Relaxed structures from a DFT study of gaseous TaOCl3; name: trichlorooxotantalum

They can include metastable forms and fragments. An ion may have rearranged or come apart. Learned potentials proposed many of the starting structures.

The neutral form of TaOCl3 (3 Cl, 1 O and 1 Ta atoms, singlet), relaxed in ωB97X-D3(BJ):
5
pbc="F F F"
Ta 0.059 -0.044 -0.033
O 1.292 -0.98 -0.726
Cl 0.817 2.099 0.139
Cl -0.409 -0.912 2.022
Cl -1.76 -0.163 -1.402

The cation of TaOCl3 (3 Cl, 1 O and 1 Ta atoms, charge +1, doublet), relaxed in ωB97X-D3(BJ):
5
pbc="F F F"
Ta 0.016 -0.006 -0.009
O 1.585 -0.774 -0.702
Cl 0.378 2.143 0.337
Cl -0.372 -1.107 1.857
Cl -1.607 -0.256 -1.484

The anion of TaOCl3 (3 Cl, 1 O and 1 Ta atoms, charge -1, doublet), relaxed in ωB97X-D3(BJ):
5
pbc="F F F"
Ta 0.216 -0.083 0.02
O 1.048 -1.587 -0.134
Cl -1.146 0.301 -1.92
Cl 1.614 1.725 0.639
Cl -1.733 -0.355 1.395
